Relaxed structures from a DFT study of atomic Ir adsorbed on Ir(211) precovered with 11.0 O per nm²

They can include metastable forms and reference structures, such as a clean host or a free molecule. Learned potentials proposed many of the starting structures, and made any amorphous part.

A slab (Ir73O12), relaxed in rev-vdW-DF2 with the first 36 atoms held:
85
Lattice="10.5678 0 0 -2.1136 10.3543 0 0 0 22.5" pbc="T T F"
Ir 9.511 0.863 6
Ir 7.397 2.589 6
Ir 5.284 4.314 6
Ir 3.17 6.04 6
Ir 1.057 7.766 6
Ir -1.057 9.492 6
Ir 3.523 0 6.788
Ir 1.409 1.726 6.788
Ir -0.705 3.451 6.788
Ir 7.75 5.177 6.788
Ir 5.636 6.903 6.788
Ir 3.523 8.629 6.788
Ir 5.988 0.863 7.575
Ir 3.875 2.589 7.575
Ir 1.761 4.314 7.575
Ir -0.352 6.04 7.575
Ir 8.102 7.766 7.575
Ir 5.988 9.492 7.575
Ir 0 0 8.363
Ir 8.454 1.726 8.363
Ir 6.341 3.451 8.363
Ir 4.227 5.177 8.363
Ir 2.114 6.903 8.363
Ir 0 8.629 8.363
Ir 2.466 0.863 9.151
Ir 0.352 2.589 9.151
Ir 8.806 4.314 9.151
Ir 6.693 6.04 9.151
Ir 4.579 7.766 9.151
Ir 2.466 9.492 9.151
Ir 7.045 0 9.938
Ir 4.932 1.726 9.938
Ir 2.818 3.451 9.938
Ir 0.705 5.177 9.938
Ir -1.409 6.903 9.938
Ir 7.045 8.629 9.938
Ir 9.511 0.851 10.709
Ir 7.387 2.572 10.74
Ir 5.271 4.299 10.741
Ir 3.171 6.03 10.729
Ir 1.052 7.745 10.734
Ir -1.056 9.473 10.706
Ir 1.411 1.72 11.487
Ir 9.848 3.454 11.498
Ir 7.729 5.174 11.509
Ir 5.61 6.881 11.51
Ir 3.519 8.619 11.507
Ir 1.406 10.332 11.482
Ir 1.754 4.298 12.242
Ir -0.355 6.041 12.221
Ir 8.103 7.8 12.238
Ir 5.988 0.861 12.255
Ir 3.891 2.564 12.268
Ir 5.995 9.531 12.273
Ir 8.473 1.773 13.06
Ir 6.373 3.498 13.067
Ir 4.259 5.227 13.122
Ir 2.151 6.945 13.099
Ir 0.022 8.647 13.086
Ir -2.089 10.351 13.062
Ir 2.468 0.917 13.818
Ir 0.433 2.524 13.917
Ir 8.816 4.339 13.868
Ir 6.715 6.09 13.881
Ir 4.597 7.776 13.862
Ir 2.404 9.486 13.869
Ir 2.834 3.421 14.563
Ir 0.707 5.105 14.646
Ir 7.035 8.733 14.618
Ir 9.128 6.902 14.694
Ir 4.818 1.689 14.862
O 6.033 3.15 14.928
Ir 4.881 10.276 14.888
O 3.963 4.863 15.048
O 1.827 6.538 15.011
O -0.242 8.277 15.023
O 8.353 1.375 15.074
O 3.541 0.174 15.346
O 3.627 8.766 15.32
O -0.466 3.688 15.357
O 7.973 5.462 15.378
O 5.884 7.208 15.364
Ir 10.113 0.55 15.533
O 5.968 0.897 16.212
O 0.486 0.399 16.945

A slab (Ir73O12), relaxed in rev-vdW-DF2 with the first 36 atoms held:
85
Lattice="10.5678 0 0 -2.1136 10.3543 0 0 0 22.5" pbc="T T F"
Ir 9.511 0.863 6
Ir 7.397 2.589 6
Ir 5.284 4.314 6
Ir 3.17 6.04 6
Ir 1.057 7.766 6
Ir -1.057 9.492 6
Ir 3.523 0 6.788
Ir 1.409 1.726 6.788
Ir -0.705 3.451 6.788
Ir 7.75 5.177 6.788
Ir 5.636 6.903 6.788
Ir 3.523 8.629 6.788
Ir 5.988 0.863 7.575
Ir 3.875 2.589 7.575
Ir 1.761 4.314 7.575
Ir -0.352 6.04 7.575
Ir 8.102 7.766 7.575
Ir 5.988 9.492 7.575
Ir 0 0 8.363
Ir 8.454 1.726 8.363
Ir 6.341 3.451 8.363
Ir 4.227 5.177 8.363
Ir 2.114 6.903 8.363
Ir 0 8.629 8.363
Ir 2.466 0.863 9.151
Ir 0.352 2.589 9.151
Ir 8.806 4.314 9.151
Ir 6.693 6.04 9.151
Ir 4.579 7.766 9.151
Ir 2.466 9.492 9.151
Ir 7.045 0 9.938
Ir 4.932 1.726 9.938
Ir 2.818 3.451 9.938
Ir 0.705 5.177 9.938
Ir -1.409 6.903 9.938
Ir 7.045 8.629 9.938
Ir 9.513 0.865 10.681
Ir 7.4 2.59 10.717
Ir 5.268 4.297 10.741
Ir 3.156 6.027 10.711
Ir 1.056 7.737 10.724
Ir -1.061 9.473 10.742
Ir 1.4 1.726 11.456
Ir 9.842 3.44 11.49
Ir 7.723 5.171 11.489
Ir 5.637 6.881 11.483
Ir 3.513 8.598 11.51
Ir 1.418 10.347 11.464
Ir 8.131 7.767 12.248
Ir 6.002 0.883 12.261
Ir 3.867 2.603 12.295
Ir 1.726 4.295 12.293
Ir -0.355 6.023 12.274
Ir 5.985 9.512 12.301
Ir 8.458 1.746 13.042
Ir 6.371 3.488 13.087
Ir 4.233 5.109 13.128
Ir 8.45 10.321 13.086
Ir 2.04 6.842 13.161
Ir -0.087 8.63 13.168
Ir 2.446 0.846 13.743
Ir 0.376 2.571 13.847
Ir 8.84 4.285 13.826
Ir 2.513 9.565 13.843
Ir 6.7 5.995 13.917
Ir 4.71 7.819 13.867
O 3.477 6.364 14.54
O 1.302 8.167 14.571
Ir 4.826 1.636 14.728
Ir 2.803 3.384 14.699
Ir 0.707 5.073 14.674
Ir 9.151 6.895 14.679
Ir 7.055 8.741 14.672
Ir 4.859 10.325 14.677
O 6.057 3.114 14.971
O 7.953 5.251 15.35
Ir 9.421 0.904 15.36
O 5.88 7.172 15.395
O 3.108 10.262 15.723
O 0.389 1.825 15.767
O -0.024 6.327 15.915
O 8.449 8.268 15.889
O 3.762 2.526 16.115
O 1.835 4.363 16.062
O 7.823 0.701 16.295

A slab (Ir73O12), relaxed in rev-vdW-DF2 with the first 36 atoms held:
85
Lattice="10.5678 0 0 -2.1136 10.3543 0 0 0 22.5" pbc="T T F"
Ir 9.511 0.863 6
Ir 7.397 2.589 6
Ir 5.284 4.314 6
Ir 3.17 6.04 6
Ir 1.057 7.766 6
Ir -1.057 9.492 6
Ir 3.523 0 6.788
Ir 1.409 1.726 6.788
Ir -0.705 3.451 6.788
Ir 7.75 5.177 6.788
Ir 5.636 6.903 6.788
Ir 3.523 8.629 6.788
Ir 5.988 0.863 7.575
Ir 3.875 2.589 7.575
Ir 1.761 4.314 7.575
Ir -0.352 6.04 7.575
Ir 8.102 7.766 7.575
Ir 5.988 9.492 7.575
Ir 0 0 8.363
Ir 8.454 1.726 8.363
Ir 6.341 3.451 8.363
Ir 4.227 5.177 8.363
Ir 2.114 6.903 8.363
Ir 0 8.629 8.363
Ir 2.466 0.863 9.151
Ir 0.352 2.589 9.151
Ir 8.806 4.314 9.151
Ir 6.693 6.04 9.151
Ir 4.579 7.766 9.151
Ir 2.466 9.492 9.151
Ir 7.045 0 9.938
Ir 4.932 1.726 9.938
Ir 2.818 3.451 9.938
Ir 0.705 5.177 9.938
Ir -1.409 6.903 9.938
Ir 7.045 8.629 9.938
Ir 9.486 0.855 10.691
Ir 7.369 2.576 10.715
Ir 5.26 4.3 10.733
Ir 3.161 6.021 10.726
Ir 1.042 7.752 10.731
Ir -1.064 9.477 10.72
Ir 1.399 1.711 11.505
Ir 9.851 3.457 11.473
Ir 7.734 5.165 11.48
Ir 5.604 6.866 11.502
Ir 3.506 8.616 11.471
Ir 1.4 10.347 11.531
Ir 5.982 0.849 12.249
Ir -0.357 6.027 12.247
Ir 3.877 2.547 12.311
Ir 1.742 4.323 12.285
Ir 8.13 7.77 12.288
Ir 6.001 9.526 12.295
Ir 0.016 0.022 13.01
Ir 8.451 1.79 13.012
Ir 6.359 3.493 13.058
Ir 4.276 5.238 13.135
Ir 2.168 6.939 13.058
Ir 0.045 8.667 13.054
Ir 0.38 2.602 13.815
Ir 6.714 6.127 13.8
Ir 4.671 7.817 13.806
Ir 8.759 4.303 13.877
Ir 2.5 9.428 13.865
Ir 2.32 0.904 14.015
Ir 2.81 3.436 14.566
Ir 7.096 8.631 14.564
Ir 4.854 1.657 14.838
O 6.047 3.125 14.919
Ir 0.664 5.045 14.86
O 1.829 6.534 14.909
Ir 9.044 6.864 14.868
O -0.245 8.259 14.91
O 8.25 1.429 15.021
Ir 4.957 10.192 14.988
O 3.973 4.855 15.052
O 3.631 0.121 15.296
O -0.584 3.524 15.343
O 7.745 5.363 15.34
O 3.71 8.651 15.367
Ir 9.931 0.484 15.478
O 1.122 0.561 15.845
O 5.971 0.847 16.221
O -0.382 6.003 16.191

A slab (Ir73O12), relaxed in rev-vdW-DF2 with the first 36 atoms held:
85
Lattice="10.5678 0 0 -2.1136 10.3543 0 0 0 22.5" pbc="T T F"
Ir 9.511 0.863 6
Ir 7.397 2.589 6
Ir 5.284 4.314 6
Ir 3.17 6.04 6
Ir 1.057 7.766 6
Ir -1.057 9.492 6
Ir 3.523 0 6.788
Ir 1.409 1.726 6.788
Ir -0.705 3.451 6.788
Ir 7.75 5.177 6.788
Ir 5.636 6.903 6.788
Ir 3.523 8.629 6.788
Ir 5.988 0.863 7.575
Ir 3.875 2.589 7.575
Ir 1.761 4.314 7.575
Ir -0.352 6.04 7.575
Ir 8.102 7.766 7.575
Ir 5.988 9.492 7.575
Ir 0 0 8.363
Ir 8.454 1.726 8.363
Ir 6.341 3.451 8.363
Ir 4.227 5.177 8.363
Ir 2.114 6.903 8.363
Ir 0 8.629 8.363
Ir 2.466 0.863 9.151
Ir 0.352 2.589 9.151
Ir 8.806 4.314 9.151
Ir 6.693 6.04 9.151
Ir 4.579 7.766 9.151
Ir 2.466 9.492 9.151
Ir 7.045 0 9.938
Ir 4.932 1.726 9.938
Ir 2.818 3.451 9.938
Ir 0.705 5.177 9.938
Ir -1.409 6.903 9.938
Ir 7.045 8.629 9.938
Ir 9.51 0.866 10.667
Ir 7.389 2.588 10.717
Ir 5.262 4.3 10.748
Ir 3.156 6.037 10.705
Ir 1.056 7.743 10.722
Ir -1.048 9.47 10.727
Ir 1.413 1.716 11.444
Ir 3.517 -0.001 11.536
Ir 9.829 3.457 11.468
Ir 7.717 5.174 11.487
Ir 5.632 6.885 11.49
Ir 3.496 8.609 11.534
Ir 8.136 7.756 12.23
Ir 5.998 0.893 12.254
Ir 3.847 2.58 12.322
Ir 1.735 4.303 12.281
Ir -0.351 6.03 12.275
Ir 5.964 9.528 12.306
Ir 8.426 10.31 12.993
Ir 8.485 1.751 13.07
Ir 6.368 3.488 13.097
Ir 4.227 5.105 13.126
Ir 2.049 6.84 13.153
Ir -0.087 8.636 13.156
Ir 0.309 2.614 13.739
Ir 8.821 4.295 13.822
Ir 2.331 0.857 13.883
Ir 6.678 5.998 13.913
Ir 4.688 7.845 13.885
Ir 2.609 9.642 13.918
O 3.468 6.37 14.542
O 1.349 8.219 14.53
Ir 7.076 8.679 14.632
Ir 7.122 0.05 14.677
Ir 4.786 1.698 14.75
Ir 2.758 3.381 14.724
Ir 0.694 5.056 14.659
Ir -1.399 6.907 14.672
O 6.091 3.113 14.987
Ir 9.84 0.806 15.321
O 7.938 5.242 15.341
O 5.87 7.184 15.397
O 1.159 0.645 15.531
O 5.417 0.029 15.784
O 0.007 6.342 15.889
O 8.426 8.213 15.912
O 8.143 0.909 16.137
O 1.739 4.297 16.09
O 3.752 2.564 16.15

A slab (Ir72O12), relaxed in rev-vdW-DF2 with the first 36 atoms held:
84
Lattice="10.5678 0 0 -2.1136 10.3543 0 0 0 22.5" pbc="T T F"
Ir 9.511 0.863 6
Ir 7.397 2.589 6
Ir 5.284 4.314 6
Ir 3.17 6.04 6
Ir 1.057 7.766 6
Ir -1.057 9.492 6
Ir 3.523 0 6.788
Ir 1.409 1.726 6.788
Ir -0.705 3.451 6.788
Ir 7.75 5.177 6.788
Ir 5.636 6.903 6.788
Ir 3.523 8.629 6.788
Ir 5.988 0.863 7.575
Ir 3.875 2.589 7.575
Ir 1.761 4.314 7.575
Ir -0.352 6.04 7.575
Ir 8.102 7.766 7.575
Ir 5.988 9.492 7.575
Ir 0 0 8.363
Ir 8.454 1.726 8.363
Ir 6.341 3.451 8.363
Ir 4.227 5.177 8.363
Ir 2.114 6.903 8.363
Ir 0 8.629 8.363
Ir 2.466 0.863 9.151
Ir 0.352 2.589 9.151
Ir 8.806 4.314 9.151
Ir 6.693 6.04 9.151
Ir 4.579 7.766 9.151
Ir 2.466 9.492 9.151
Ir 7.045 0 9.938
Ir 4.932 1.726 9.938
Ir 2.818 3.451 9.938
Ir 0.705 5.177 9.938
Ir -1.409 6.903 9.938
Ir 7.045 8.629 9.938
Ir 9.516 0.855 10.69
Ir 7.386 2.591 10.7
Ir 5.264 4.304 10.74
Ir 3.151 6.026 10.717
Ir 1.055 7.742 10.721
Ir -1.062 9.479 10.748
Ir 1.418 1.733 11.414
Ir 9.836 3.441 11.481
Ir 7.716 5.17 11.497
Ir 5.636 6.88 11.484
Ir 3.509 8.597 11.521
Ir 1.415 10.344 11.498
Ir 6.018 0.877 12.28
Ir 3.866 2.584 12.299
Ir 1.724 4.304 12.299
Ir -0.362 6.023 12.262
Ir 8.135 7.764 12.251
Ir 5.99 9.516 12.306
Ir 8.469 1.742 13.036
Ir 6.375 3.478 13.107
Ir 4.233 5.091 13.121
Ir 8.424 10.316 13.146
Ir 2.033 6.847 13.171
Ir -0.055 8.615 13.155
Ir 2.398 0.87 13.77
Ir 0.303 2.563 13.784
Ir 8.843 4.244 13.838
Ir 6.665 5.969 13.904
Ir 4.684 7.846 13.877
Ir 2.588 9.617 13.883
O 3.469 6.367 14.526
O 1.345 8.207 14.578
Ir 7.052 8.637 14.583
Ir 4.748 1.695 14.707
Ir 2.767 3.4 14.707
Ir 0.678 5.064 14.688
Ir -1.374 6.88 14.662
Ir 5.048 10.351 14.664
O 0.669 0.861 14.876
O 6.086 3.068 14.992
O 7.957 5.248 15.32
O 5.838 7.136 15.399
O 5.358 0.039 15.718
O 8.442 8.313 15.811
O -0.031 6.312 15.949
O 7.946 0.777 16.032
O 3.719 2.521 16.133
O 1.771 4.314 16.083
